Relaxed structures: Pn-3m Cu2O(110) on I-42d ZnSnSb2(100)

3 cells of Cu2O(110) on 1 of ZnSnSb2(100), with [1-10] along [010]; the film is strained by +4.9% and −0.8% in the plane and −3.6% along its normal. The learned potential PET-MAD placed the film on the substrate, for up to three pairs of terminations. DFT then relaxed up to 6 Å on each side of the interface, with the rest of the substrate held and the rest of the film rigid, and the same atoms of each slab alone.

The interface (96 Cu, 48 O, 28 Sb, 14 Sn and 14 Zn atoms), relaxed in r2SCAN+rVV10:
200
Lattice="6.2872 0 0 0 12.6159 0 0 0 60.48" pbc="T T F"
Sb 1.197 2.341 7.928
Sb 5.503 4.49 7.97
Sn 3.279 3.416 9.604
Sn 0.525 6.521 9.673
Zn 0.417 0.639 9.76
Zn 2.335 8.564 10.054
Sb 1.504 11.023 10.844
Sb 4.619 7.722 11.097
Sb 4.748 1.572 11.178
Sb 1.657 4.729 11.514
Zn 6.251 3.111 12.716
Sn 6.218 9.465 12.671
Sn 3.087 12.535 12.713
Zn 3.195 6.328 12.801
Sb 4.715 4.731 14.132
Sb 1.404 1.577 14.3
Sb 1.74 7.885 14.3
Sb 4.715 11.039 14.469
Zn 0 0 15.872
Sn 3.144 3.154 15.872
Sn 0 6.308 15.872
Zn 3.144 9.462 15.872
Sb 1.572 11.039 17.276
Sb 4.884 1.577 17.444
Sb 4.547 7.885 17.444
Sb 1.572 4.731 17.612
Sn 3.144 0 19.016
Zn 0 3.154 19.016
Zn 3.144 6.308 19.016
Sn 0 9.462 19.016
Sb 4.715 4.731 20.419
Sb 1.404 1.577 20.588
Sb 1.74 7.885 20.588
Sb 4.715 11.039 20.756
Zn 0 0 22.159
Sn 3.144 3.154 22.159
Sn 0 6.308 22.159
Zn 3.144 9.462 22.159
Sb 1.572 11.039 23.563
Sb 4.884 1.577 23.731
Sb 4.547 7.885 23.731
Sb 1.572 4.731 23.899
Zn 6.261 3.169 25.307
Zn 3.059 6.356 25.283
Sn 0.059 9.425 25.326
Sn 3.241 12.52 25.293
Sb 4.678 4.837 26.626
Sb 1.48 1.507 26.75
Sb 1.557 7.707 27.01
Sb 4.721 10.889 27.138
Zn 3.597 8.756 28.229
Sn 2.896 3.409 28.286
Zn 0.139 12.492 28.25
Sn 5.818 6.483 28.657
Sb 5.374 2.107 29.284
Sb 0.788 4.304 30.186
Cu 4.564 7.995 30.273
Cu 0.108 0.108 30.635
Cu 3.723 3.506 30.743
O 3.809 9.238 31.498
O 0.647 11.184 31.633
O 3.529 0.739 31.717
O 0.614 7.111 31.668
Cu 2.231 10.21 31.725
Cu 5.367 10.213 31.743
O 3.756 5.149 31.825
Cu 2.166 6.133 31.838
Cu 5.35 6.121 31.867
Cu 2.012 1.7 31.965
Cu 5.068 1.72 32.044
O 0.428 2.607 32.149
Cu 3.76 8.182 33.025
Cu 0.653 8.176 33.124
Cu 0.61 12.229 33.172
Cu 3.618 12.276 33.157
Cu 3.726 4.019 33.285
Cu 0.524 3.857 33.445
O 3.749 7.103 34.536
O 0.552 0.792 34.608
O 3.697 2.766 34.646
Cu 2.191 6.112 34.626
Cu 5.309 6.117 34.642
O 0.621 9.254 34.617
Cu 2.191 10.218 34.599
Cu 5.343 10.228 34.593
O 3.765 11.177 34.629
Cu 2.113 1.797 34.697
Cu 5.261 1.767 34.69
O 0.605 5.17 34.72
Cu 0.595 3.916 36.063
Cu 3.739 3.916 36.062
Cu 0.595 8.121 36.063
Cu 3.739 8.122 36.062
Cu 0.595 12.327 36.063
Cu 3.739 12.327 36.062
O 3.736 0.843 37.508
Cu 2.163 1.811 37.508
Cu 5.307 1.815 37.507
O 0.593 2.783 37.508
O 3.736 5.049 37.508
Cu 2.163 6.017 37.508
Cu 5.307 6.02 37.507
O 0.593 6.989 37.508
O 3.736 9.254 37.508
Cu 2.163 10.222 37.508
Cu 5.307 10.225 37.507
O 0.593 11.194 37.508
Cu 0.595 3.916 38.952
Cu 3.739 3.916 38.953
Cu 0.595 8.122 38.952
Cu 3.739 8.121 38.953
Cu 0.595 12.327 38.952
Cu 3.739 12.327 38.953
O 0.592 0.843 40.397
Cu 2.163 1.815 40.397
Cu 5.307 1.811 40.398
O 3.737 2.783 40.398
O 0.592 5.049 40.397
Cu 2.163 6.02 40.397
Cu 5.307 6.017 40.398
O 3.737 6.989 40.398
O 0.592 9.254 40.397
Cu 2.163 10.225 40.397
Cu 5.307 10.222 40.398
O 3.737 11.194 40.398
Cu 0.595 3.916 41.843
Cu 3.739 3.916 41.842
Cu 0.595 8.121 41.843
Cu 3.739 8.122 41.842
Cu 0.595 12.327 41.843
Cu 3.739 12.327 41.842
O 3.736 0.843 43.287
Cu 2.163 1.811 43.287
Cu 5.307 1.815 43.287
O 0.593 2.783 43.288
O 3.736 5.049 43.287
Cu 2.163 6.017 43.287
Cu 5.307 6.02 43.287
O 0.593 6.989 43.288
O 3.736 9.254 43.287
Cu 2.163 10.222 43.287
Cu 5.307 10.225 43.287
O 0.593 11.194 43.288
Cu 0.595 3.916 44.731
Cu 3.739 3.916 44.732
Cu 0.595 8.122 44.731
Cu 3.739 8.121 44.732
Cu 0.595 12.327 44.731
Cu 3.739 12.327 44.732
O 0.592 0.843 46.177
Cu 2.163 1.815 46.176
Cu 5.307 1.811 46.177
O 3.737 2.783 46.177
O 0.592 5.049 46.177
Cu 2.163 6.02 46.176
Cu 5.307 6.017 46.177
O 3.737 6.989 46.177
O 0.592 9.254 46.177
Cu 2.163 10.225 46.176
Cu 5.307 10.222 46.177
O 3.737 11.194 46.177
Cu 0.595 3.916 47.622
Cu 3.739 3.916 47.621
Cu 0.595 8.121 47.622
Cu 3.739 8.122 47.621
Cu 0.595 12.327 47.622
Cu 3.739 12.327 47.621
O 0.591 2.757 49.024
O 0.591 6.962 49.024
O 0.591 11.167 49.024
O 3.734 0.782 49.098
Cu 2.151 1.753 49.055
Cu 5.318 1.75 49.054
O 3.734 4.988 49.098
Cu 2.151 5.958 49.055
Cu 5.318 5.956 49.054
O 3.734 9.193 49.098
Cu 2.151 10.164 49.055
Cu 5.318 10.161 49.054
Cu 0.595 4.073 50.34
Cu 0.595 8.278 50.34
Cu 0.595 12.484 50.34
Cu 3.731 3.791 50.524
Cu 3.731 7.996 50.524
Cu 3.731 12.202 50.524
Cu 2.237 1.572 51.816
Cu 5.209 1.572 51.814
Cu 2.237 5.778 51.816
Cu 5.209 5.777 51.814
Cu 2.237 9.983 51.816
Cu 5.209 9.983 51.814
O 3.724 2.596 51.895
O 3.724 6.801 51.895
O 3.724 11.006 51.895
O 0.581 0.741 52.035
O 0.581 4.946 52.035
O 0.581 9.151 52.035
Cu 0.576 3.112 52.563
Cu 0.576 7.317 52.563
Cu 0.576 11.522 52.563

The strained slab of Pn-3m Cu2O(110) alone (96 Cu and 48 O atoms), relaxed in r2SCAN+rVV10:
144
Lattice="6.2872 0 0 0 12.6159 0 0 0 34.56" pbc="T T F"
Cu 5.102 8.088 6.711
Cu 5.613 0.079 6.855
Cu 2.307 3.674 6.879
O 2.89 0.896 6.99
O 6.034 2.725 6.982
O 0.329 6.995 6.966
O 3.621 9.25 6.986
Cu 1.247 1.676 7.088
Cu 4.36 1.975 7.075
O 3.482 5.129 7.103
O 0.454 11.165 7.098
Cu 5.213 5.777 7.232
Cu 1.957 6.171 7.205
Cu 2.046 10.209 7.221
Cu 5.089 10.358 7.292
Cu 0.204 3.826 8.402
Cu 3.412 12.381 8.362
Cu 0.62 8.061 8.496
Cu 3.426 8.187 8.53
Cu 3.796 4.135 8.686
Cu 0.731 12.114 8.697
O 0.55 4.968 9.861
Cu 2.097 5.997 9.936
Cu 5.264 5.983 9.934
O 3.679 6.982 9.938
O 0.61 9.249 9.937
Cu 2.2 10.242 9.934
O 3.764 11.269 9.854
O 0.647 0.861 9.965
Cu 2.207 1.831 10.022
Cu 5.348 1.792 10.021
O 3.788 2.765 9.951
Cu 5.329 10.262 9.964
Cu 0.606 3.91 11.366
Cu 3.75 3.91 11.365
Cu 0.606 8.115 11.366
Cu 3.75 8.115 11.365
Cu 0.606 12.32 11.366
Cu 3.75 12.32 11.365
O 3.747 0.837 12.81
Cu 2.174 1.805 12.811
Cu 5.318 1.808 12.81
O 0.604 2.777 12.811
O 3.747 5.042 12.81
Cu 2.174 6.01 12.811
Cu 5.318 6.013 12.81
O 0.604 6.982 12.811
O 3.747 9.248 12.81
Cu 2.174 10.216 12.811
Cu 5.318 10.219 12.81
O 0.604 11.188 12.811
Cu 0.606 3.91 14.255
Cu 3.75 3.91 14.256
Cu 0.606 8.115 14.255
Cu 3.75 8.115 14.256
Cu 0.606 12.32 14.255
Cu 3.75 12.32 14.256
O 0.604 0.837 15.7
Cu 2.175 1.808 15.7
Cu 5.318 1.805 15.7
O 3.748 2.777 15.701
O 0.604 5.042 15.7
Cu 2.175 6.013 15.7
Cu 5.318 6.01 15.7
O 3.748 6.982 15.701
O 0.604 9.248 15.7
Cu 2.175 10.219 15.7
Cu 5.318 10.216 15.7
O 3.748 11.188 15.701
Cu 0.606 3.91 17.146
Cu 3.75 3.91 17.145
Cu 0.606 8.115 17.146
Cu 3.75 8.115 17.145
Cu 0.606 12.32 17.146
Cu 3.75 12.32 17.145
O 3.747 0.837 18.59
Cu 2.174 1.805 18.59
Cu 5.318 1.808 18.59
O 0.604 2.777 18.591
O 3.747 5.042 18.59
Cu 2.174 6.01 18.59
Cu 5.318 6.013 18.59
O 0.604 6.982 18.591
O 3.747 9.248 18.59
Cu 2.174 10.216 18.59
Cu 5.318 10.219 18.59
O 0.604 11.188 18.591
Cu 0.606 3.91 20.034
Cu 3.75 3.91 20.035
Cu 0.606 8.115 20.034
Cu 3.75 8.115 20.035
Cu 0.606 12.32 20.034
Cu 3.75 12.32 20.035
O 0.604 0.837 21.48
Cu 2.175 1.808 21.479
Cu 5.318 1.805 21.48
O 3.748 2.777 21.48
O 0.604 5.042 21.48
Cu 2.175 6.013 21.479
Cu 5.318 6.01 21.48
O 3.748 6.982 21.48
O 0.604 9.248 21.48
Cu 2.175 10.219 21.479
Cu 5.318 10.216 21.48
O 3.748 11.188 21.48
Cu 0.606 3.91 22.925
Cu 3.75 3.91 22.924
Cu 0.606 8.115 22.925
Cu 3.75 8.115 22.924
Cu 0.606 12.32 22.925
Cu 3.75 12.32 22.924
O 0.602 2.75 24.327
O 0.602 6.955 24.327
O 0.602 11.161 24.327
O 3.745 0.776 24.401
Cu 2.162 1.747 24.358
Cu 5.329 1.744 24.356
O 3.745 4.981 24.401
Cu 5.329 5.949 24.356
Cu 2.162 5.952 24.358
O 3.745 9.187 24.401
Cu 2.162 10.157 24.358
Cu 5.329 10.155 24.356
Cu 0.606 4.066 25.643
Cu 0.606 8.272 25.643
Cu 0.606 12.477 25.643
Cu 3.742 3.784 25.827
Cu 3.742 7.99 25.827
Cu 3.742 12.195 25.827
Cu 2.248 1.566 27.119
Cu 5.22 1.565 27.117
Cu 2.248 5.771 27.119
Cu 5.22 5.771 27.117
Cu 2.248 9.977 27.119
Cu 5.22 9.976 27.117
O 3.735 2.589 27.198
O 3.735 6.794 27.198
O 3.735 11 27.198
O 0.592 0.734 27.338
O 0.592 4.94 27.338
O 0.592 9.145 27.338
Cu 0.587 3.105 27.866
Cu 0.587 7.31 27.866
Cu 0.587 11.516 27.866
